Relaxed point defects in Hf2O5Tl2 (P-1)

Each is one defect in a periodic cell, named by the atoms that it adds and removes. Nearby atoms may have rearranged, and its site needn't be the most stable one. Unless it was free, the lattice is the bulk crystal's, which may come from another functional.

One O vacancy (Hf16O39Tl16, charge +2), loosely relaxed in r2SCAN+rVV10:
71
Lattice="-10.3994 -0.2263 -0.1329 -0.1475 -0.3969 10.7385 -5.0658 10.1749 -0.254" pbc="T T T"
O -14.214 7.623 -0.234
O -9.039 7.669 -0.183
O -6.419 2.264 -0.008
O -9.048 2.419 0.267
O -6.198 9.717 0.408
O -11.463 4.567 0.508
O -6.168 4.766 0.542
O -11.337 9.778 0.591
Hf -10.328 0.877 0.86
Hf -4.816 1.015 0.854
Hf -10.164 6.205 0.919
Hf -4.844 6.335 0.961
Hf -7.613 8.327 1.124
Hf -12.863 8.421 1.076
Hf -7.695 3.624 1.175
Hf -2.499 3.401 1.285
O -8.661 9.953 1.683
O -3.621 4.976 1.877
O -8.96 -0.107 1.987
O -9.114 4.79 1.983
O -11.544 7.206 2.079
O -11.493 2.024 2.207
O -6.29 7.176 2.188
O -4.004 2.289 2.333
O -14.127 7.345 2.284
O -8.943 7.321 2.334
O -7.229 2.822 2.838
Tl -10.267 8.847 3.44
Tl -12.875 5.93 3.656
Tl -5.155 8.819 3.708
Tl -10.159 3.449 3.796
Tl -5.158 3.717 3.83
Tl -2.674 1.069 3.932
Tl -7.751 6.032 3.882
Tl -7.819 0.858 4.004
Tl -13.084 8.551 6.364
Tl -7.907 8.625 6.394
Tl -2.72 3.667 6.544
Tl -10.548 5.786 6.519
Tl -7.939 3.407 6.684
Tl -5.289 5.909 6.668
Tl -10.459 0.715 6.785
Tl -5.45 0.774 6.833
O -11.864 7.198 7.764
O -6.7 7.302 7.858
O -1.49 2.362 8.017
O -9.308 7.332 8.01
O -4.156 2.438 8.099
O -4.093 7.571 8.083
O -6.726 2.109 8.214
O -9.317 2.255 8.393
O -11.93 4.644 8.444
O -6.783 4.67 8.465
O -12.005 9.668 8.472
O -1.671 -0.319 8.551
Hf -13.184 6.158 9.01
Hf -2.796 1.273 9.123
Hf -7.965 6.193 9.08
Hf -10.685 8.298 9.185
Hf -5.546 8.461 9.25
Hf -8.008 1.062 9.432
Hf -10.781 3.297 9.413
Hf -5.515 3.354 9.447
O -4.24 5.013 9.736
O -9.6 -0.289 9.813
O -4.314 -0.171 9.807
O -9.356 4.779 9.889
O -11.808 6.95 10.31
O -6.578 6.942 10.352
O -1.443 1.942 10.516
O -3.942 2.284 10.618

One Hf vacancy (Hf15O40Tl16, charge -4), relaxed in r2SCAN+rVV10:
71
Lattice="-10.3994 -0.2263 -0.1329 -0.1475 -0.3969 10.7385 -5.0658 10.1749 -0.254" pbc="T T T"
O -14.164 7.67 -0.256
O -8.969 7.668 -0.2
O -9.006 2.557 -0.102
O -3.915 2.661 0.045
O -6.107 9.583 0.306
O -11.212 9.579 0.411
O -11.341 4.574 0.551
O -6.098 4.516 0.737
Hf -10.087 6.188 0.867
Hf -4.901 6.295 0.957
Hf -4.898 1.085 1.05
Hf -7.563 8.369 1.094
Hf -12.731 8.277 1.15
Hf -7.684 3.192 1.287
Hf -2.406 3.454 1.401
O -8.711 4.919 1.537
O -8.695 9.921 1.724
O -3.607 5.008 1.946
O -6.345 7.139 2.146
O -11.532 7.037 2.182
O -13.283 9.856 2.187
O -6.295 1.908 2.272
O -8.964 7.341 2.332
O -3.855 7.57 2.339
O -3.755 2.23 2.451
O -11.739 2.691 2.826
Tl -5.087 9.654 2.79
O -8.567 2.779 3.033
Tl -10.22 8.8 3.534
Tl -5.166 3.648 3.593
Tl -10.25 4.138 3.68
Tl -7.656 6.018 3.748
Tl -13.149 6.063 3.81
Tl -2.543 1.205 4.117
Tl -7.576 1.079 4.16
Tl -7.889 8.599 6.366
Tl -7.939 3.533 6.549
Tl -13.173 8.543 6.492
Tl -10.569 0.607 6.733
Tl -2.694 3.585 6.666
Tl -5.348 5.743 6.715
Tl -10.517 5.693 6.82
Tl -5.341 0.71 6.881
O -6.693 7.267 7.827
O -11.904 7.191 7.879
O -6.736 2.149 7.998
O -9.288 7.493 8.011
O -1.488 2.232 8.127
O -9.358 2.345 8.093
O -4.141 7.277 8.053
O -4.133 2.439 8.257
O -6.88 9.786 8.322
O -12.088 4.502 8.501
O -6.782 -0.431 8.592
O -6.807 4.637 8.595
O -9.483 -0.414 8.97
Hf -13.194 6.092 9.081
Hf -7.988 6.211 9.056
Hf -8.099 1.117 9.157
Hf -5.518 8.519 9.245
Hf -2.832 1.227 9.324
Hf -10.688 8.392 9.277
Hf -10.74 3.158 9.461
Hf -5.553 3.291 9.535
O -9.55 4.911 9.549
O -4.299 -0.168 9.875
O -4.28 4.972 9.867
O -11.733 6.819 10.341
O -6.561 6.801 10.343
O -6.623 1.736 10.496
O -1.55 2.02 10.643

One Hf vacancy (Hf15O40Tl16, charge -3, atomic moments summing to 0.8 μB), loosely relaxed in r2SCAN+rVV10:
71
Lattice="-10.3994 -0.2263 -0.1329 -0.1475 -0.3969 10.7385 -5.0658 10.1749 -0.254" pbc="T T T"
O -14.163 7.666 -0.256
O -8.967 7.677 -0.228
O -1.408 2.423 -0.055
O -8.998 2.547 -0.081
O -3.929 2.674 0.056
O -6.117 9.594 0.294
O -11.224 9.584 0.394
O -11.373 4.589 0.535
O -6.158 4.542 0.709
Hf -10.086 6.189 0.831
Hf -4.921 6.324 0.936
Hf -4.898 1.079 1.047
Hf -12.72 8.271 1.147
Hf -7.576 8.391 1.074
Hf -7.658 3.194 1.278
Hf -2.447 3.504 1.391
O -8.8 4.858 1.613
O -8.719 9.911 1.734
O -3.672 5.013 1.926
O -6.359 7.162 2.148
O -11.532 7.007 2.159
O -6.292 1.928 2.275
O -8.969 7.321 2.293
O -3.863 7.57 2.335
O -13.227 9.823 2.252
O -3.714 2.214 2.455
Tl -5.064 9.637 2.809
O -11.835 2.927 2.96
O -8.531 2.751 3.098
Tl -10.22 8.768 3.532
Tl -5.137 3.643 3.626
Tl -10.144 4.093 3.627
Tl -7.649 6.054 3.728
Tl -13.145 6.038 3.778
Tl -2.537 1.195 4.143
Tl -7.497 1.036 4.205
Tl -7.884 8.585 6.353
Tl -13.184 8.543 6.482
Tl -7.929 3.532 6.567
Tl -10.567 0.622 6.743
Tl -2.707 3.57 6.683
Tl -5.341 5.771 6.693
Tl -10.57 5.7 6.756
Tl -5.323 0.701 6.893
O -11.907 7.174 7.842
O -6.694 7.274 7.818
O -6.728 2.141 7.998
O -9.307 7.435 7.966
O -9.348 2.351 8.109
O -4.14 7.282 8.059
O -1.48 2.235 8.163
O -4.126 2.418 8.269
O -6.89 9.785 8.31
O -12.051 4.516 8.479
O -6.786 -0.443 8.583
O -6.793 4.639 8.57
O -9.489 -0.406 8.969
Hf -7.982 6.203 9.038
Hf -13.195 6.086 9.073
Hf -8.097 1.11 9.16
Hf -5.521 8.527 9.236
Hf -2.819 1.22 9.347
Hf -10.684 8.387 9.26
Hf -10.737 3.151 9.474
Hf -5.554 3.285 9.518
O -9.526 4.898 9.587
O -4.296 -0.176 9.883
O -4.274 4.965 9.861
O -11.73 6.829 10.317
O -6.564 6.807 10.333
O -6.62 1.738 10.497

One Tl vacancy (Hf16O40Tl15, charge -1), loosely relaxed in r2SCAN+rVV10:
71
Lattice="-10.3994 -0.2263 -0.1329 -0.1475 -0.3969 10.7385 -5.0658 10.1749 -0.254" pbc="T T T"
O -14.181 7.587 -0.184
O -9.057 2.589 -0.084
O -8.974 7.703 -0.138
O -3.824 2.665 0.054
O -11.327 4.535 0.527
O -11.26 9.673 0.506
O -6.045 9.768 0.563
O -6.071 4.613 0.667
Hf -10.055 6.162 0.887
Hf -4.843 6.261 0.991
Hf -10.117 1.077 1.053
Hf -4.929 1.16 1.102
Hf -12.775 8.317 1.113
Hf -7.555 8.418 1.172
Hf -7.682 3.27 1.277
Hf -2.38 3.372 1.353
O -8.682 4.957 1.697
O -13.922 9.877 1.707
O -3.531 4.969 1.893
O -3.621 -0.152 1.972
O -11.441 7.1 2.117
O -6.248 7.194 2.204
O -6.328 2.068 2.331
O -14.053 7.238 2.332
O -1.155 2.123 2.357
O -8.985 2.266 2.391
O -8.887 7.425 2.389
O -3.757 2.361 2.551
Tl -10.27 8.857 3.486
Tl -5.048 8.866 3.608
Tl -5.131 3.765 3.683
Tl -12.779 5.845 3.684
Tl -7.768 5.968 3.779
Tl -7.9 1.045 3.94
Tl -2.492 1.058 3.982
Tl -13.055 8.518 6.363
Tl -7.87 8.634 6.428
Tl -7.931 3.509 6.523
Tl -2.758 3.578 6.589
Tl -10.495 5.768 6.653
Tl -5.282 5.908 6.748
Tl -10.569 0.602 6.781
Tl -5.366 0.77 6.837
O -11.855 7.19 7.821
O -6.662 7.314 7.89
O -6.729 2.181 8.009
O -9.365 2.316 8.124
O -1.543 2.263 8.051
O -9.292 7.495 8.053
O -4.085 7.592 8.142
O -4.159 2.444 8.249
O -12.063 4.565 8.42
O -6.826 4.693 8.549
O -6.912 -0.459 8.614
O -1.721 -0.358 8.712
Hf -13.174 6.155 9.034
Hf -7.979 6.277 9.091
Hf -8.05 1.132 9.191
Hf -2.85 1.232 9.28
Hf -10.69 8.423 9.288
Hf -10.765 3.269 9.351
Hf -5.485 8.538 9.382
Hf -5.558 3.384 9.479
O -9.51 4.928 9.617
O -9.535 -0.24 9.803
O -4.274 5.022 9.77
O -4.361 -0.118 9.863
O -11.772 6.895 10.322
O -6.565 6.976 10.4
O -6.641 1.833 10.513
O -1.415 1.955 10.556

One interstitial O atom (Hf16O41Tl16, charge -2), loosely relaxed in r2SCAN+rVV10:
73
Lattice="-10.3994 -0.2263 -0.1329 -0.1475 -0.3969 10.7385 -5.0658 10.1749 -0.254" pbc="T T T"
O -9.167 2.456 -0.061
O -8.825 7.778 -0.114
O -1.323 2.436 0.007
O -3.888 2.708 0.058
O -13.886 7.166 0.302
O -8.915 -0.189 0.513
O -11.447 4.708 0.505
O -6.28 4.518 0.615
O -11.128 9.702 0.614
Hf -4.998 6.089 0.829
Hf -9.967 6.253 0.944
Hf -4.893 1.199 1.135
Hf -12.734 8.605 1.094
Hf -10.441 1 1.18
Hf -7.292 8.613 1.202
Hf -7.749 3.081 1.289
Hf -2.533 3.592 1.359
O -8.865 4.706 1.88
O -3.585 -0.124 1.96
O -3.714 5.121 2.085
O -11.372 7.056 2.193
O -5.983 7.228 2.185
O -5.956 9.968 2.246
O -8.646 7.4 2.303
O -6.361 2.077 2.383
O -11.605 2.405 2.388
O -9.025 1.871 2.469
O -3.779 2.398 2.523
O -13.33 8.837 2.951
Tl -10.173 8.8 3.46
Tl -7.533 5.974 3.716
Tl -10.171 3.579 3.809
Tl -12.875 6.291 3.781
Tl -5.109 3.643 3.903
Tl -2.531 1.043 3.995
Tl -5.087 8.663 4.052
Tl -7.709 0.848 4.214
Tl -8.013 8.446 6.177
Tl -10.528 0.955 6.567
Tl -7.889 3.604 6.627
Tl -13.154 8.552 6.64
Tl -2.679 3.508 6.71
Tl -10.594 5.839 6.691
Tl -5.135 5.77 6.939
Tl -5.305 0.628 6.96
O -6.686 7.282 7.764
O -6.761 2.082 8.029
O -11.89 7.186 7.998
O -1.964 -0.33 8.106
O -9.273 7.427 8.082
O -9.299 2.527 8.185
O -4.11 2.292 8.271
O -1.439 2.267 8.282
O -9.658 -0.247 8.504
O -11.979 4.578 8.467
O -4.098 7.391 8.466
O -6.774 4.672 8.613
O -6.854 -0.47 8.766
Hf -5.665 8.679 8.923
Hf -8.166 1.048 9.176
Hf -7.937 6.288 9.153
Hf -13.074 6.068 9.296
Hf -2.723 1.08 9.382
Hf -10.596 8.404 9.355
Hf -5.581 3.192 9.455
Hf -10.741 3.283 9.472
O -4.262 4.855 9.803
O -9.42 4.951 9.789
O -4.338 -0.098 9.918
O -11.594 6.965 10.437
O -6.417 7.08 10.351
O -6.592 9.698 10.446
O -6.701 1.734 10.539

One interstitial Hf atom (Hf17O40Tl16, charge +4), loosely relaxed in r2SCAN+rVV10:
73
Lattice="-10.3994 -0.2263 -0.1329 -0.1475 -0.3969 10.7385 -5.0658 10.1749 -0.254" pbc="T T T"
O -14.243 7.675 -0.308
O -6.526 2.318 -0.045
O -9.134 2.616 0.144
O -9.008 7.669 0.056
O -11.509 4.53 0.352
O -6.145 4.78 0.455
O -6.088 9.735 0.472
Hf -10.305 6.083 0.616
O -11.165 9.713 0.571
Hf -4.879 1.26 0.679
Hf -10.327 0.989 0.8
Hf -4.788 6.288 0.885
Hf -12.949 8.5 0.988
Hf -7.719 3.733 1.139
Hf -2.529 3.406 1.245
Hf -7.393 8.374 1.163
O -3.59 -0.108 1.579
O -8.831 0.028 1.768
O -3.509 5.051 1.816
O -8.981 5.182 1.811
O -11.294 7.383 2.009
O -11.472 2.097 2.154
O -4.034 2.35 2.22
O -6.171 7.079 2.166
O -13.992 7.418 2.244
Hf -10.117 9.012 2.292
O -7.432 2.953 2.844
O -8.478 8.11 2.943
Tl -12.816 5.925 3.621
O -5.78 0.11 3.772
Tl -10.087 3.557 3.759
Tl -5.136 8.644 3.834
Tl -2.628 1.011 3.858
Tl -7.671 6.065 3.887
Tl -8.079 0.848 4.005
Tl -5.376 2.968 4.114
Tl -10.491 8.218 5.196
Tl -2.763 3.699 6.386
Tl -7.756 8.743 6.438
Tl -7.946 3.433 6.534
Tl -13.254 8.717 6.468
Tl -10.533 0.767 6.624
Tl -5.346 5.91 6.602
Tl -10.467 5.605 6.767
Tl -5.446 0.808 6.909
O -11.855 7.263 7.695
O -6.689 7.319 7.846
O -1.553 2.387 7.917
O -4.202 2.561 7.981
O -4.135 7.631 8.014
O -9.29 7.49 8.108
O -6.765 2.145 8.158
O -9.377 2.293 8.225
O -12.068 4.644 8.367
O -6.88 4.724 8.4
O -12.145 9.694 8.549
O -1.738 -0.293 8.591
Hf -13.219 6.22 8.906
Hf -2.865 1.332 9.024
Hf -7.981 6.274 9.073
Hf -10.735 8.407 9.17
Hf -5.547 8.516 9.227
Hf -8.111 1.166 9.348
Hf -10.858 3.245 9.254
Hf -5.562 3.468 9.327
O -4.442 -0.008 9.635
O -9.531 4.902 9.636
O -4.301 5.108 9.638
O -9.676 -0.18 9.727
O -11.857 6.98 10.244
O -6.569 6.994 10.334
O -1.508 1.931 10.439
O -3.976 2.418 10.497

One interstitial Tl atom (Hf16O40Tl17, charge +3), loosely relaxed in r2SCAN+rVV10:
73
Lattice="-10.3994 -0.2263 -0.1329 -0.1475 -0.3969 10.7385 -5.0658 10.1749 -0.254" pbc="T T T"
O -9.059 7.513 -0.212
O -14.244 7.637 -0.241
O -3.766 2.641 0.008
O -8.867 2.278 0.321
O -11.373 4.596 0.27
O -6.242 9.752 0.339
O -11.356 9.711 0.407
Hf -10.246 0.838 0.807
O -6.06 4.628 0.934
Hf -4.89 1.077 1.04
Hf -10.25 6.277 0.964
Hf -4.856 6.314 0.985
Hf -7.646 8.392 1.048
Hf -12.874 8.378 1.077
Hf -2.304 3.389 1.23
Hf -7.543 3.307 1.421
O -8.878 4.898 1.523
O -8.728 9.943 1.736
O -3.486 4.937 1.934
O -8.963 -0.194 1.971
O -11.27 2.042 2.117
O -11.575 7.198 2.182
O -14.164 7.251 2.237
O -6.346 7.315 2.168
O -9.02 7.415 2.324
O -6.21 1.928 2.355
O -3.525 2.265 2.477
O -8.33 3.018 3.321
Tl -4.804 3.685 3.374
Tl -10.441 3.866 3.514
Tl -7.807 6.184 3.582
Tl -10.276 8.915 3.605
Tl -5.08 8.733 3.808
Tl -7.81 0.776 3.935
Tl -2.318 0.944 3.925
Tl -12.946 6.037 3.857
Tl -7.021 3.912 4.933
Tl -7.906 8.644 6.342
Tl -2.857 3.485 6.417
Tl -13.033 8.528 6.357
Tl -10.527 5.913 6.558
Tl -10.525 0.574 6.742
Tl -5.516 0.864 6.742
Tl -5.211 5.867 6.744
Tl -8.253 3.571 7.311
O -6.692 7.259 7.781
O -1.597 2.267 7.924
O -11.856 7.192 7.877
O -9.277 7.578 7.993
O -4.104 7.494 8.068
O -6.817 2.17 8.158
O -4.209 2.373 8.206
O -12.263 4.552 8.211
O -6.755 9.798 8.29
O -9.436 2.083 8.389
O -6.851 -0.452 8.587
O -6.729 4.696 8.656
O -9.493 4.776 8.879
Hf -13.205 6.138 9.03
Hf -7.998 6.279 8.984
Hf -10.978 3.314 9.144
Hf -2.856 1.159 9.193
Hf -10.711 8.382 9.244
Hf -5.537 8.435 9.24
Hf -7.969 0.999 9.414
Hf -5.466 3.316 9.516
O -9.557 -0.357 9.758
O -4.302 -0.196 9.888
O -4.262 4.998 9.9
O -6.598 6.934 10.333
O -1.398 1.935 10.433
O -11.824 6.881 10.361
O -6.511 1.876 10.592

One interstitial Tl atom (Hf16O40Tl17, charge +1), loosely relaxed in r2SCAN+rVV10:
73
Lattice="-10.3994 -0.2263 -0.1329 -0.1475 -0.3969 10.7385 -5.0658 10.1749 -0.254" pbc="T T T"
O -14.251 7.661 -0.299
O -9.035 7.699 -0.183
O -3.819 2.655 0.057
O -8.982 2.428 0.163
O -6.216 9.713 0.325
O -11.379 4.534 0.48
O -11.24 9.636 0.465
Hf -10.28 0.856 0.656
O -6.09 4.612 0.783
Hf -10.142 6.2 0.84
Hf -4.864 6.322 0.939
Hf -4.893 1.068 1.021
Hf -12.848 8.37 1.03
Hf -7.619 8.351 1.132
Hf -2.383 3.375 1.323
Hf -7.572 3.269 1.378
O -8.828 4.875 1.618
O -8.84 -0.086 1.696
O -8.665 9.993 1.726
O -3.496 5.024 1.842
O -11.547 7.135 2.082
O -11.248 1.912 2.152
O -6.31 7.204 2.191
O -14.173 7.384 2.226
O -6.17 1.983 2.274
O -8.974 7.35 2.327
O -3.567 2.384 2.62
O -8.393 2.818 3.225
Tl -10.378 3.918 3.439
Tl -4.931 3.997 3.549
Tl -10.323 8.773 3.48
Tl -12.877 6.046 3.746
Tl -9.525 0.713 3.829
Tl -7.795 5.904 3.76
Tl -2.48 0.911 3.936
Tl -5.24 8.152 4.118
Tl -6.72 1.594 4.465
Tl -7.961 8.548 6.317
Tl -13.048 8.63 6.344
Tl -2.751 3.533 6.484
Tl -10.574 5.895 6.519
Tl -8.041 3.572 6.696
Tl -5.337 5.747 6.727
Tl -10.532 0.511 6.978
Tl -5.289 0.623 7.072
O -11.913 7.232 7.793
O -6.733 7.215 7.83
O -6.754 2.128 8.013
O -1.568 2.259 7.994
O -9.345 7.459 8.012
O -4.15 7.528 7.993
O -4.173 2.514 8.241
O -9.393 2.373 8.286
O -12.15 4.58 8.319
O -6.909 9.769 8.326
O -12.062 9.699 8.439
O -6.9 4.629 8.644
Hf -13.241 6.174 8.96
Hf -8.064 6.233 9.067
Hf -2.889 1.232 9.209
Hf -10.738 8.381 9.249
Hf -5.609 8.399 9.186
Hf -8.049 1.156 9.254
Hf -10.878 3.348 9.302
Hf -5.564 3.37 9.494
O -9.696 -0.241 9.552
O -9.616 4.948 9.584
O -4.409 -0.113 9.8
O -4.321 5.043 9.798
O -11.848 6.874 10.294
O -6.617 6.9 10.365
O -6.603 1.854 10.531
O -1.462 1.961 10.485

One interstitial Tl atom (Hf16O40Tl17, charge +2, atomic moments summing to 0.8 μB), loosely relaxed in r2SCAN+rVV10:
73
Lattice="-10.3994 -0.2263 -0.1329 -0.1475 -0.3969 10.7385 -5.0658 10.1749 -0.254" pbc="T T T"
O -14.242 7.666 -0.271
O -9.056 7.558 -0.184
O -3.761 2.66 -0.004
O -11.352 4.577 0.28
O -6.26 9.735 0.33
O -8.848 2.254 0.37
O -11.298 9.671 0.475
Hf -10.278 0.833 0.77
O -6.018 4.617 0.89
Hf -4.857 6.362 0.933
Hf -10.201 6.247 0.954
Hf -4.882 1.113 1.077
Hf -12.839 8.353 1.061
Hf -7.648 8.356 1.112
Hf -2.292 3.38 1.226
Hf -7.522 3.304 1.459
O -8.868 4.855 1.484
O -3.371 5.046 1.762
O -8.698 9.962 1.77
O -8.969 -0.214 1.894
O -11.272 2.012 2.127
O -11.548 7.169 2.167
O -14.148 7.284 2.234
O -6.306 7.283 2.169
O -6.234 1.876 2.383
O -8.974 7.336 2.362
O -3.58 2.371 2.476
Tl -4.776 4.073 3.251
O -8.229 3.103 3.393
Tl -10.36 3.853 3.535
Tl -10.237 8.87 3.571
Tl -7.953 0.671 3.822
Tl -7.711 6.029 3.784
Tl -5.141 8.7 3.797
Tl -2.398 1.033 3.936
Tl -12.883 6.095 3.853
Tl -6.556 2.952 5.075
Tl -7.921 8.653 6.344
Tl -2.869 3.51 6.406
Tl -13.09 8.563 6.371
Tl -10.542 5.993 6.522
Tl -5.322 5.812 6.703
Tl -10.526 0.634 6.767
Tl -5.496 0.702 6.939
Tl -8.32 3.665 7.148
O -6.722 7.264 7.791
O -1.625 2.294 7.925
O -11.878 7.251 7.872
O -4.14 7.508 8.031
O -9.3 7.589 8.016
O -6.857 2.19 8.137
O -4.234 2.381 8.197
O -12.256 4.599 8.169
O -6.788 9.811 8.274
O -9.468 2.161 8.422
O -6.778 4.698 8.647
O -6.905 -0.439 8.675
O -9.543 4.847 9.013
Hf -13.23 6.164 8.987
Hf -8.028 6.278 9.005
Hf -2.87 1.186 9.186
Hf -10.982 3.373 9.151
Hf -5.569 8.441 9.217
Hf -10.719 8.392 9.284
Hf -8.015 1.073 9.408
Hf -5.509 3.332 9.499
O -9.612 -0.319 9.702
O -4.298 5.032 9.815
O -4.334 -0.162 9.875
O -11.833 6.861 10.348
O -6.606 6.926 10.344
O -1.396 1.936 10.429
O -6.511 1.876 10.6

O in place of one Hf atom (Hf15O41Tl16, charge +2), loosely relaxed in r2SCAN+rVV10:
72
Lattice="-10.3994 -0.2263 -0.1329 -0.1475 -0.3969 10.7385 -5.0658 10.1749 -0.254" pbc="T T T"
O -14.166 7.679 -0.271
O -6.272 2.23 -0.053
O -8.983 7.72 -0.126
O -3.739 2.625 -0.014
O -9.089 2.675 0.223
O -11.333 9.719 0.226
O -11.388 4.58 0.462
O -6.159 9.759 0.525
O -5.946 4.738 0.708
Hf -10.213 6.247 0.762
Hf -10.272 0.909 0.999
Hf -4.847 0.954 0.959
Hf -4.718 6.384 0.977
Hf -12.814 8.488 1.019
Hf -7.544 8.337 1.178
Hf -2.408 3.411 1.3
O -8.514 3.272 1.419
O -8.718 9.841 1.819
O -8.966 5.026 1.884
O -3.476 5.039 1.865
O -8.912 -0.173 2.039
O -11.436 7.358 2.005
O -6.207 7.235 2.244
O -11.559 1.98 2.269
O -14.037 7.36 2.255
O -3.869 2.431 2.428
Tl -5.853 3.408 2.381
O -8.861 7.035 2.411
O -8.923 2.459 2.462
O -6.149 1.298 2.605
Tl -7.365 5.649 3.516
Tl -12.805 5.952 3.614
Tl -10.188 8.667 3.645
Tl -5.046 8.889 3.741
Tl -7.833 0.895 4.094
Tl -2.822 1.126 4.056
Tl -10.526 3.414 4.083
Tl -13.092 8.559 6.277
Tl -10.475 5.913 6.501
Tl -7.835 8.697 6.452
Tl -2.79 3.657 6.582
Tl -5.363 5.92 6.67
Tl -5.409 0.874 6.799
Tl -8.012 3.486 6.786
Tl -10.409 0.71 6.866
O -11.863 7.262 7.717
O -6.666 7.351 7.927
O -1.502 2.357 8.014
O -9.273 7.424 8.013
O -4.092 7.615 8.054
O -6.711 2.207 8.196
O -4.135 2.45 8.212
O -12.004 4.648 8.321
O -6.9 -0.416 8.521
O -9.299 2.222 8.489
O -1.565 -0.283 8.638
O -6.771 4.723 8.6
Hf -13.171 6.18 8.939
Hf -7.969 6.264 9.111
Hf -10.698 8.402 9.145
Hf -2.783 1.257 9.208
Hf -10.8 3.34 9.336
Hf -5.483 8.489 9.305
Hf -7.851 1.086 9.464
Hf -5.505 3.366 9.524
O -9.516 4.948 9.657
O -4.261 -0.184 9.787
O -4.203 5.055 9.781
O -9.484 -0.206 9.988
O -11.781 6.906 10.228
O -6.534 6.978 10.411
O -1.362 1.959 10.539

O in place of one Hf atom (Hf15O41Tl16, charge -2), loosely relaxed in r2SCAN+rVV10:
72
Lattice="-10.3994 -0.2263 -0.1329 -0.1475 -0.3969 10.7385 -5.0658 10.1749 -0.254" pbc="T T T"
O -11.64 9.883 -0.274
O -14.083 7.755 -0.223
O -3.718 2.726 -0.064
O -6.257 2.247 0.115
O -9.038 2.634 0.108
O -11.464 4.516 0.354
O -6.111 9.788 0.448
O -5.831 4.832 0.663
Hf -10.216 6.123 0.923
Hf -4.95 0.889 1.005
Hf -10.258 0.96 0.951
Hf -4.619 6.44 1.022
Hf -7.49 8.274 1.109
Hf -12.639 8.67 1.126
O -8.638 3.42 1.275
Hf -2.475 3.424 1.309
O -8.488 6.652 1.832
O -8.639 9.774 1.799
O -3.446 5.019 2.006
O -11.177 7.585 1.992
O -9.026 -0.161 2.072
O -6.01 7.386 2.203
O -4.129 2.265 2.332
O -13.778 7.38 2.274
O -6.278 0.104 2.415
O -1.257 2.173 2.369
O -8.947 2.508 2.372
Tl -6.043 3.748 2.676
O -10.447 5.146 2.773
Tl -12.592 5.972 3.744
Tl -10.109 8.795 3.653
Tl -4.932 8.797 3.729
Tl -8.309 5.808 3.926
Tl -7.765 1.03 3.956
Tl -2.849 1.111 3.965
Tl -10.526 3.222 4.067
Tl -12.991 8.568 6.223
Tl -7.786 8.786 6.464
Tl -2.77 3.673 6.595
Tl -10.53 5.741 6.553
Tl -5.421 1.075 6.705
Tl -5.343 5.937 6.671
Tl -10.345 0.674 6.906
Tl -7.952 3.456 6.87
O -11.835 7.246 7.755
O -14.434 7.383 7.937
O -9.236 7.373 7.881
O -6.635 7.391 7.895
O -1.462 2.346 8.003
O -6.716 -0.364 8.234
O -4.109 2.456 8.188
O -9.237 2.147 8.443
O -6.649 2.242 8.37
O -11.953 4.646 8.356
O -6.719 4.772 8.592
O -1.579 -0.277 8.683
Hf -13.114 6.212 9.027
Hf -7.963 6.293 9.092
Hf -10.642 8.345 9.075
Hf -2.797 1.278 9.215
Hf -10.742 3.288 9.344
Hf -5.426 8.516 9.329
Hf -7.687 0.947 9.524
Hf -5.49 3.444 9.669
O -9.444 4.906 9.731
O -4.106 5.08 9.783
O -9.472 -0.193 9.927
O -4.284 -0.132 9.852
O -11.681 6.908 10.295
O -6.469 6.979 10.356
O -9.114 7.458 10.441
O -1.362 1.935 10.524

O in place of one Hf atom (Hf15O41Tl16, charge -4), loosely relaxed in r2SCAN+rVV10:
72
Lattice="-10.3994 -0.2263 -0.1329 -0.1475 -0.3969 10.7385 -5.0658 10.1749 -0.254" pbc="T T T"
O -14.184 7.831 -0.314
O -8.972 7.71 -0.174
O -1.42 2.535 -0.027
O -6.558 9.982 -0.041
O -3.999 2.709 0.061
O -11.414 9.704 0.302
O -11.437 4.699 0.403
O -6.272 4.626 0.589
Hf -10.035 6.161 0.85
Hf -4.974 6.326 0.911
Hf -4.948 1.1 1.055
Hf -7.767 3.122 1.234
Hf -12.683 8.258 1.183
Hf -7.651 8.462 1.22
Hf -2.537 3.656 1.324
O -6.148 9.95 1.427
O -8.866 4.751 1.721
O -9.044 9.795 1.822
O -3.953 4.907 2.004
O -11.454 6.963 2.14
O -14.147 7.152 2.079
O -6.324 7.214 2.18
O -6.251 2.092 2.291
O -3.546 2.091 2.341
O -8.899 7.246 2.341
O -8.874 2.2 2.632
O -12.883 9.446 2.734
O -12.026 3.422 2.937
Tl -1.955 1.192 3.672
Tl -7.569 5.913 3.665
Tl -10.342 8.626 3.68
Tl -4.77 8.879 3.669
Tl -4.893 3.421 3.788
Tl -12.956 5.788 3.758
Tl -10.005 3.759 3.879
Tl -7.596 1.172 4.194
Tl -7.848 8.67 6.333
Tl -13.103 8.627 6.461
Tl -7.93 3.718 6.609
Tl -5.315 5.755 6.633
Tl -10.545 0.712 6.695
Tl -2.652 3.538 6.697
Tl -10.524 5.888 6.668
Tl -5.254 0.852 6.831
O -6.642 7.304 7.785
O -11.896 7.293 7.909
O -6.698 2.27 7.976
O -9.334 2.425 8.008
O -4.104 7.257 8.017
O -9.253 7.537 8.023
O -1.453 2.233 8.228
O -4.076 2.414 8.319
O -6.877 9.792 8.267
O -12.006 4.596 8.384
O -6.693 -0.325 8.48
O -6.704 4.774 8.594
O -9.453 -0.39 8.831
Hf -8.076 1.164 9.056
Hf -13.14 6.128 9.09
Hf -7.958 6.3 9.083
Hf -5.45 8.483 9.098
Hf -10.703 8.456 9.277
Hf -2.772 1.189 9.437
Hf -10.747 3.204 9.448
Hf -5.567 3.324 9.534
O -9.451 4.933 9.626
O -4.322 -0.142 9.945
O -4.188 4.997 9.936
O -11.704 6.868 10.348
O -6.536 7.029 10.36
O -6.669 1.765 10.468
O -9.182 2.164 10.51
